Relaxed surfaces of Ca3B2O6 (R-3c)

Miller indices refer to the conventional cell with roughly a = 8.6 Å, c = 11.8 Å. A slab's termination, or an adsorbate's site, needn't be the most stable one. Unless it was free, the lattice is the bulk crystal's, which may come from another functional.

A (0001) slab (12 B, 18 Ca and 36 O atoms), relaxed in r2SCAN:
66
Lattice="8.624 0 0 -4.312 7.4686 0 0 0 25.6361" pbc="T T F"
B 0 0 7.63
O 1.37 0.199 7.676
O 7.766 1.087 7.676
O 3.8 6.182 7.676
Ca 1.024 2.449 8.08
Ca -2.703 5.357 8.08
Ca 1.679 7.131 8.08
O -0.823 3.88 8.345
O 1.363 4.816 8.345
O -0.54 6.241 8.345
B 0 4.979 8.368
B 4.312 2.49 9.35
O 4.933 1.259 9.383
O 2.935 2.567 9.383
O 5.068 3.643 9.383
Ca 2.794 0.239 9.839
Ca 7.02 2.3 9.839
Ca 3.122 4.93 9.839
B 0 0 10.331
O 0.576 1.259 10.31
O -3.51 6.34 10.31
O 2.934 7.338 10.31
B 0 4.979 11.444
O -0.618 3.743 11.477
O 1.38 5.062 11.477
O -0.762 6.133 11.477
Ca 1.52 2.681 11.883
Ca -2.75 4.812 11.883
Ca 1.23 7.444 11.883
O 3.531 1.35 12.145
O 5.689 2.383 12.145
O 3.716 3.735 12.145
B 4.312 2.49 12.167
B 0 0 13.469
O 7.247 0.106 13.491
O 0.781 1.139 13.491
O 4.908 6.223 13.491
Ca -1.23 2.514 13.753
Ca 2.75 5.146 13.753
Ca -1.52 7.277 13.753
O 0.762 3.825 14.159
O -1.38 4.896 14.159
B 0 4.979 14.192
O 0.618 6.216 14.159
O 3.736 1.231 15.326
B 4.312 2.49 15.305
O 5.69 2.62 15.326
O 3.51 3.618 15.326
Ca 5.916 0.189 15.797
Ca 1.518 2.251 15.797
Ca 5.502 5.029 15.797
B 0 0 16.286
O -0.621 1.231 16.253
O 3.556 6.315 16.253
O -2.935 7.391 16.253
O 0.54 3.717 17.292
B 0 4.979 17.268
O -1.363 5.142 17.292
O 0.823 6.078 17.292
Ca 3.288 0.04 17.556
Ca 6.945 2.828 17.556
Ca 2.703 4.601 17.556
O 5.17 1.402 17.96
O 2.942 2.29 17.96
B 4.312 2.49 18.006
O 4.824 3.776 17.96

A (01-12) slab (12 B, 18 Ca and 36 O atoms), relaxed in r2SCAN:
66
Lattice="6.34 0 0 0 8.624 0 0 0 28.2997" pbc="T T F"
O 4.038 5.113 7.573
O 0.868 7.823 7.573
Ca 1.975 5.842 7.971
Ca 5.145 7.094 7.971
B 5.017 4.358 8.169
B 1.847 8.578 8.169
O 1.819 1.28 8.449
O 4.989 3.032 8.449
O 6.183 5.072 8.591
O 3.013 7.864 8.591
Ca 3.921 1.372 9.473
Ca 0.751 2.94 9.473
O 2.102 5.127 10.11
O 5.272 7.809 10.11
B 3.046 4.323 10.729
B 6.216 8.613 10.729
O 6.046 1.358 10.755
O 2.876 2.954 10.755
Ca 6.262 5.812 11.107
Ca 3.092 7.124 11.107
O 4.102 4.915 11.393
O 0.932 8.022 11.393
O 3.552 0.606 12.183
O 0.382 3.706 12.183
Ca 1.439 1.542 12.49
Ca 4.609 2.77 12.49
B 4.537 0.002 12.937
B 1.367 4.31 12.937
O 1.467 5.692 12.956
O 4.637 7.244 12.956
O 5.478 0.763 13.601
O 2.308 3.549 13.601
Ca 3.569 5.559 14.15
Ca 0.399 7.377 14.15
O 1.659 0.763 14.698
O 4.829 3.549 14.698
O 5.67 5.692 15.343
O 2.5 7.244 15.343
B 2.6 0.002 15.363
B 5.77 4.31 15.363
Ca 5.698 1.542 15.81
Ca 2.528 2.77 15.81
O 3.585 0.606 16.117
O 0.415 3.706 16.117
O 3.035 4.915 16.907
O 6.205 8.022 16.907
Ca 0.876 5.812 17.193
Ca 4.046 7.124 17.193
O 1.091 1.358 17.545
O 4.261 2.954 17.545
B 4.092 4.323 17.571
B 0.922 8.613 17.571
O 5.036 5.127 18.19
O 1.866 7.809 18.19
Ca 3.217 1.372 18.827
Ca 0.047 2.94 18.827
O 0.954 5.072 19.709
O 4.124 7.864 19.709
O 5.318 1.28 19.851
O 2.148 3.032 19.851
B 2.121 4.358 20.131
B 5.291 8.578 20.131
Ca 5.162 5.842 20.328
Ca 1.992 7.094 20.328
O 3.1 5.113 20.727
O 6.27 7.823 20.727

A (10-14) slab (16 B, 24 Ca and 48 O atoms), relaxed in r2SCAN:
88
Lattice="8.624 0 0 0 10.7037 0 0 0 25.9743" pbc="T T F"
Ca 5.497 3.177 7.659
O 3.515 2.175 8.153
O 5.292 7.336 8.415
O 7.388 3.629 8.55
O 0.674 5.037 8.552
O 8.059 10.39 8.613
Ca 1.561 0.687 8.686
B 4.268 1.155 8.745
O 5.642 1.209 8.664
Ca 7.183 6.081 8.723
B 0.111 3.81 8.769
B 4.456 6.332 8.794
O 5.037 5.003 8.87
O 3.163 6.404 9.143
B 0.02 9.237 9.087
Ca 5.813 9.453 9.218
O 3.675 0.088 9.337
O 0.827 2.752 9.301
Ca 2.718 4.164 9.315
O 1.378 9.174 9.292
O 7.866 8.135 9.437
Ca 7.412 1.604 10.13
Ca 1.327 7.007 10.166
O 7.773 5.799 10.969
O 0.733 0.624 11.15
O 3.662 3.294 11.223
Ca 2.706 9.851 11.222
Ca 5.761 4.46 11.306
O 4.859 8.781 11.263
O 7.219 10.281 11.421
B 8.576 4.785 11.46
O 1.322 4.913 11.518
B 8.588 10.26 11.603
O 5.653 2.075 11.716
B 4.278 2.154 11.712
B 4.246 7.606 11.662
O 7.969 3.595 11.841
O 2.875 7.577 11.885
O 5.01 6.497 11.952
Ca 7.081 7.885 11.953
Ca 1.53 2.575 12.076
O 0.562 9.156 12.148
O 3.511 1.15 12.28
Ca 5.552 10.673 12.944
Ca 3.072 5.472 13.03
O 5.113 4.292 13.694
O 8.062 6.989 13.826
Ca 7.094 2.867 13.898
Ca 1.543 8.261 14.021
O 3.614 9.648 14.022
O 0.655 1.847 14.133
O 5.749 8.568 14.09
B 4.346 3.288 14.263
O 2.971 3.367 14.258
B 4.378 8.539 14.312
B 0.036 5.885 14.372
O 7.302 0.528 14.456
B 0.048 0.657 14.514
O 1.405 5.865 14.554
Ca 2.863 0.982 14.669
O 3.765 7.364 14.711
O 4.962 2.147 14.751
O 7.891 4.817 14.824
Ca 5.918 6.294 14.752
O 0.851 10.346 15.005
Ca 1.212 3.838 15.844
Ca 7.297 9.138 15.809
O 0.758 8.01 16.537
O 4.949 5.354 16.638
Ca 5.906 1.278 16.659
O 7.797 2.689 16.673
O 7.246 6.971 16.682
Ca 2.811 6.692 16.757
O 5.461 9.742 16.831
B 8.604 6.908 16.887
O 3.587 0.439 17.104
B 8.513 1.631 17.205
B 4.356 4.287 17.229
B 4.168 9.814 17.18
O 2.982 4.233 17.31
Ca 7.063 4.754 17.288
Ca 1.441 10.064 17.251
O 7.95 0.405 17.422
O 1.236 1.813 17.424
O 0.565 5.755 17.361
O 3.332 8.809 17.559
O 5.109 3.266 17.821
Ca 3.127 2.264 18.315
